Relaxed structures: I-42d AgInS2(101) on P42/mnm TiO2(110)

1 cell of AgInS2(101) on 2 of TiO2(110), with [010] along [001]; the film is strained by +2.4% and +0.7% in the plane and −1.7% along its normal. The learned potential PET-MAD placed the film on the substrate, for up to three pairs of terminations. DFT then relaxed up to 6 Å on each side of the interface, with the rest of the substrate held and the rest of the film rigid, and the same atoms of each slab alone.

The interface (10 Ag, 10 In, 48 O, 20 S and 24 Ti atoms), relaxed in r2SCAN+rVV10:
112
Lattice="-5.9148 0 0 -2.9574 -6.4877 0 0 0 57.6" pbc="T T F"
O -5.905 -0.003 6.615
O -2.947 -0.003 6.615
Ti -7.375 -6.484 7.676
Ti -4.418 -6.484 7.676
O -7.389 -4.462 7.743
O -4.431 -4.462 7.743
O -4.43 -2.027 7.748
O -1.473 -2.027 7.748
Ti -5.911 -3.243 8.07
Ti -2.954 -3.243 8.07
O -5.915 -6.485 9.153
O -2.957 -6.485 9.153
O -5.915 -3.245 9.867
O -2.957 -3.245 9.867
Ti -5.903 -0.001 11.005
Ti -2.946 -0.001 11.005
O -7.394 -5.19 11.114
O -4.436 -5.19 11.114
O -4.437 -1.301 11.114
O -1.48 -1.301 11.114
Ti -4.437 -3.245 11.226
Ti -1.479 -3.245 11.226
O -5.915 -3.244 12.401
O -2.957 -3.244 12.401
O -2.957 0 13.105
O 0 0 13.105
O -7.394 -4.514 14.375
O -4.436 -4.514 14.375
Ti -5.915 -3.244 14.375
Ti -2.957 -3.244 14.375
O -4.436 -1.974 14.375
O -1.479 -1.974 14.375
Ti -4.436 0 14.375
Ti -1.479 0 14.375
O -2.957 0 15.645
O 0 0 15.645
O -5.915 -3.244 16.349
O -2.957 -3.244 16.349
O -7.394 -5.218 17.619
O -4.436 -5.218 17.619
Ti -4.436 -3.244 17.619
Ti -1.479 -3.244 17.619
O -4.436 -1.27 17.619
O -1.479 -1.27 17.619
Ti -2.957 0 17.619
Ti 0 0 17.619
O -5.915 -3.244 18.889
O -2.957 -3.244 18.889
O -2.957 0 19.593
O 0 0 19.593
O -4.441 -1.962 20.835
Ti -4.429 -0.009 20.788
O -7.389 -4.527 20.877
O -4.44 -4.527 20.862
Ti -5.888 -3.262 20.918
Ti -2.948 -3.244 20.876
O -1.478 -1.967 20.856
Ti -1.407 -0.021 20.869
O -2.953 -0.051 22.119
O -2.972 -6.483 22.157
O -5.888 -3.21 22.836
O -3.008 -3.197 22.796
Ti -2.991 -0.037 23.913
O -7.359 -5.23 24.043
Ti -1.558 -3.191 23.997
Ti -2.973 -6.393 24.21
O -4.516 -5.25 24.225
O -1.472 -1.226 24.229
Ti -4.518 -3.228 24.347
O -4.45 -1.236 24.266
O -2.932 -3.324 25.276
O -6.034 -3.298 25.413
S -8.404 -6.051 26.676
In -7.336 -3.786 27.139
S -2.696 -1.757 27.7
In -4.253 -6.392 28.407
S -5.62 -4.355 28.86
Ag -4.261 -2.312 29.624
S -5.733 -0.377 30.335
Ag -7.102 -4.906 30.865
S -2.718 -2.976 31.582
In -1.266 -1.068 32.214
S -5.596 -5.583 32.829
In -4.223 -3.614 33.454
S -5.677 -1.696 34.077
Ag -7.227 -6.156 34.72
S -2.794 -4.189 35.391
Ag -1.314 -2.22 36.057
S -2.722 -0.191 36.706
In -4.223 -4.765 37.331
S -5.596 -2.793 37.946
In -4.223 -0.824 38.571
S -2.719 -5.394 39.194
Ag -7.227 -3.365 39.837
S -2.794 -1.399 40.508
Ag -4.272 -5.917 41.174
S -5.679 -3.889 41.823
In -4.223 -1.975 42.448
S -5.596 -0.003 43.063
In -7.18 -4.521 43.688
S -2.719 -2.603 44.311
Ag -1.312 -0.575 44.954
S -5.752 -5.096 45.625
Ag -4.272 -3.127 46.291
S -5.704 -1.14 46.941
In -7.172 -5.748 47.541
S -2.597 -3.742 48.144
In -1.181 -1.812 48.913
S -5.542 -6.242 49.373
Ag -4.529 -3.828 49.664
Ag -4.303 -1.004 50.42
S -6.059 -2.454 51.017

The strained slab of I-42d AgInS2(101) alone (10 Ag, 10 In and 20 S atoms), relaxed in r2SCAN+rVV10:
40
Lattice="-5.9148 0 0 -2.9574 -6.4877 0 0 0 38.4" pbc="T T F"
S -2.621 -5.665 6.984
S -2.695 -1.708 7.896
In -7.553 -3.867 8.193
In -4.228 -6.348 8.677
S -5.529 -4.32 9.468
Ag -4.097 -2.199 9.94
S -5.791 -0.444 10.679
Ag -7.23 -4.992 11.277
S -2.731 -2.973 11.988
In -1.284 -1.063 12.613
S -5.614 -5.578 13.228
In -4.241 -3.609 13.853
S -5.695 -1.691 14.476
Ag -7.245 -6.151 15.119
S -2.812 -4.184 15.79
Ag -1.332 -2.215 16.456
S -2.74 -0.186 17.105
In -4.241 -4.76 17.73
S -5.614 -2.788 18.345
In -4.241 -0.819 18.97
S -2.737 -5.389 19.593
Ag -7.245 -3.36 20.236
S -2.812 -1.394 20.907
Ag -4.29 -5.912 21.573
S -5.697 -3.884 22.222
In -4.241 -1.97 22.847
S -8.572 -6.485 23.462
In -7.198 -4.516 24.087
S -2.737 -2.598 24.71
Ag -1.33 -0.57 25.353
S -5.77 -5.091 26.024
Ag -4.29 -3.122 26.69
S -5.722 -1.135 27.34
In -7.19 -5.743 27.94
S -2.615 -3.737 28.543
In -1.199 -1.808 29.312
S -5.559 -6.237 29.772
Ag -4.547 -3.823 30.063
Ag -4.321 -0.999 30.819
S -6.077 -2.449 31.416

The interface (10 Ag, 10 In, 48 O, 20 S and 24 Ti atoms), relaxed in r2SCAN+rVV10:
112
Lattice="-5.9148 0 0 -2.9574 -6.4877 0 0 0 57.6" pbc="T T F"
O -5.905 -0.003 6.621
O -2.947 -0.003 6.621
Ti -7.375 -6.484 7.683
Ti -4.418 -6.484 7.683
O -7.389 -4.462 7.749
O -4.431 -4.462 7.749
O -4.43 -2.027 7.755
O -1.473 -2.027 7.755
Ti -5.911 -3.243 8.076
Ti -2.954 -3.243 8.076
O -5.915 -6.485 9.159
O -2.957 -6.485 9.159
O -5.915 -3.245 9.873
O -2.957 -3.245 9.873
Ti -5.903 -0.001 11.011
Ti -2.946 -0.001 11.011
O -7.394 -5.19 11.12
O -4.436 -5.19 11.12
O -4.437 -1.301 11.12
O -1.48 -1.301 11.12
Ti -4.437 -3.245 11.232
Ti -1.479 -3.245 11.232
O -5.915 -3.244 12.408
O -2.957 -3.244 12.408
O -2.957 0 13.112
O 0 0 13.112
O -7.394 -4.514 14.382
O -4.436 -4.514 14.382
Ti -5.915 -3.244 14.382
Ti -2.957 -3.244 14.382
O -4.436 -1.974 14.382
O -1.479 -1.974 14.382
Ti -4.436 0 14.382
Ti -1.479 0 14.382
O -2.957 0 15.651
O 0 0 15.651
O -5.915 -3.244 16.355
O -2.957 -3.244 16.355
O -7.394 -5.218 17.625
O -4.436 -5.218 17.625
Ti -4.436 -3.244 17.625
Ti -1.479 -3.244 17.625
O -4.436 -1.27 17.625
O -1.479 -1.27 17.625
Ti -2.957 0 17.625
Ti 0 0 17.625
O -5.915 -3.244 18.895
O -2.957 -3.244 18.895
O -2.957 0 19.599
O 0 0 19.599
Ti -7.408 -6.429 20.801
Ti -4.421 -6.431 20.8
O -7.391 -4.536 20.87
O -4.441 -4.532 20.869
Ti -5.919 -3.196 20.95
Ti -2.963 -3.197 20.947
O -4.437 -1.952 20.868
O -1.482 -1.954 20.865
O -2.952 -0.011 22.118
O -0.008 0.001 22.162
O -2.959 -3.252 22.823
O -5.923 -3.22 22.831
Ti -2.989 -0.001 23.909
Ti -0.031 -0.002 24.053
O -4.465 -5.259 24.219
O -7.373 -5.245 24.156
Ti -1.517 -3.24 24.248
O -4.424 -1.243 24.177
Ti -4.475 -3.259 24.251
O -1.499 -1.226 24.257
O -2.987 -3.225 25.349
O -5.939 -3.281 25.386
S -8.418 -6.277 26.703
Ag -3.694 -1.334 27.077
Ag -6.661 -4.589 27.329
S -1.996 -2.469 28.326
In -0.674 -0.41 28.788
S -5.072 -4.918 29.287
In -3.697 -2.991 30.065
S -5.119 -1.052 30.69
Ag -6.568 -5.541 31.232
S -2.263 -3.684 31.959
Ag -0.783 -1.714 32.624
S -5.148 -6.174 33.273
In -3.692 -4.26 33.898
S -5.065 -2.288 34.514
In -3.691 -0.318 35.138
S -8.103 -4.888 35.761
Ag -6.695 -2.86 36.404
S -2.263 -0.893 37.076
Ag -3.74 -5.412 37.741
S -5.148 -3.383 38.39
In -3.692 -1.469 39.016
S -8.022 -5.985 39.631
In -6.649 -4.016 40.255
S -2.188 -2.098 40.878
Ag -0.78 -0.07 41.521
S -5.22 -4.591 42.193
Ag -3.74 -2.621 42.858
S -5.148 -0.593 43.507
In -6.649 -5.167 44.133
S -2.107 -3.195 44.748
In -0.734 -1.225 45.372
S -5.145 -5.795 45.995
Ag -3.733 -3.773 46.69
S -5.245 -1.832 47.31
Ag -3.547 -0.066 48.05
S -2.041 -4.449 48.509
In -6.647 -2.427 49.306
In -4.058 -4.91 49.792
S -2.156 -0.583 50.093
S -5.052 -3.121 51.003

The strained slab of I-42d AgInS2(101) alone (10 Ag, 10 In and 20 S atoms), relaxed in r2SCAN+rVV10:
40
Lattice="-5.9148 0 0 -2.9574 -6.4877 0 0 0 38.4" pbc="T T F"
S -8.539 -6.341 6.989
Ag -3.806 -1.293 7.549
Ag -7 -4.96 8.322
S -2.117 -2.555 8.629
In -0.698 -0.512 9.091
S -5.074 -5.061 9.839
In -3.74 -3.055 10.464
S -5.226 -1.173 11.069
Ag -6.734 -5.663 11.684
S -2.322 -3.716 12.378
Ag -0.843 -1.746 13.043
S -5.208 -6.206 13.692
In -3.752 -4.292 14.318
S -5.125 -2.32 14.933
In -3.751 -0.35 15.557
S -2.248 -4.92 16.18
Ag -6.755 -2.892 16.823
S -2.322 -0.926 17.495
Ag -3.8 -5.444 18.16
S -5.208 -3.416 18.809
In -3.752 -1.502 19.435
S -8.082 -6.017 20.05
In -6.709 -4.048 20.674
S -2.248 -2.13 21.297
Ag -0.84 -0.102 21.941
S -5.28 -4.623 22.612
Ag -3.8 -2.654 23.277
S -5.208 -0.625 23.926
In -6.709 -5.199 24.552
S -2.167 -3.227 25.167
In -0.794 -1.258 25.791
S -5.205 -5.828 26.414
Ag -3.793 -3.805 27.109
S -5.304 -1.864 27.729
Ag -3.607 -0.099 28.469
S -2.101 -4.482 28.928
In -6.707 -2.46 29.725
In -4.118 -4.942 30.211
S -2.216 -0.615 30.512
S -5.112 -3.153 31.422
